Relaxed crystal structures

Ag4In (I4/m), relaxed in r2SCAN:
{"group": "I4/m", "cell": {"a": 6.597, "c": 4.168}, "sites": [["Ag", "8h", 0.1969, 0.3988, 0], ["In", "2a", 0, 0, 0]]}

Ag6InSb (Pmm2), relaxed in r2SCAN:
{"group": "Pmm2", "cell": {"a": 4.779, "b": 6.038, "c": 5.237}, "sites": [["Ag", "1a", 0, 0, 0], ["Ag", "1d", 0.5, 0.5, 0.3464], ["Ag", "2g", 0, 0.2548, 0.5191], ["Ag", "2h", 0.5, 0.2553, 0.8425], ["In", "1b", 0, 0.5, 0.011], ["Sb", "1c", 0.5, 0, 0.3476]]}

NaAg5In7 (Imm2), relaxed in r2SCAN:
{"group": "Imm2", "cell": {"a": 5.797, "b": 9.985, "c": 9.868}, "sites": [["Na", "2a", 0, 0, 0], ["Ag", "2b", 0, 0.5, 0.2777], ["Ag", "8e", 0.2483, 0.2484, 0.7556], ["In", "2a", 0, 0, 0.356], ["In", "2a", 0, 0, 0.6593], ["In", "2b", 0, 0.5, 0.7369], ["In", "4d", 0, 0.3042, 0.4999], ["In", "4d", 0, 0.342, 0.0138]]}

CaAg5In (I-4m2), relaxed in r2SCAN:
{"group": "I-4m2", "cell": {"a": 7.171, "c": 5.495}, "sites": [["Ca", "2a", 0, 0, 0], ["Ag", "2c", 0, 0.5, 0.25], ["Ag", "8g", 0.306, 0.306, 0], ["In", "2d", 0, 0.5, 0.75]]}

CaAg5In7 (Imm2), relaxed in r2SCAN:
{"group": "Imm2", "cell": {"a": 5.849, "b": 9.913, "c": 9.801}, "sites": [["Ca", "2a", 0, 0, 0], ["Ag", "2b", 0, 0.5, 0.2741], ["Ag", "8e", 0.2482, 0.2492, 0.7486], ["In", "2a", 0, 0, 0.3504], ["In", "2a", 0, 0, 0.6555], ["In", "2b", 0, 0.5, 0.7291], ["In", "4d", 0, 0.301, 0.4928], ["In", "4d", 0, 0.3436, 0.0076]]}

NaAg5In (I-4m2), relaxed in r2SCAN:
{"group": "I-4m2", "cell": {"a": 7.109, "c": 5.498}, "sites": [["Na", "2a", 0, 0, 0], ["Ag", "2c", 0, 0.5, 0.25], ["Ag", "8g", 0.3033, 0.3033, 0], ["In", "2d", 0, 0.5, 0.75]]}
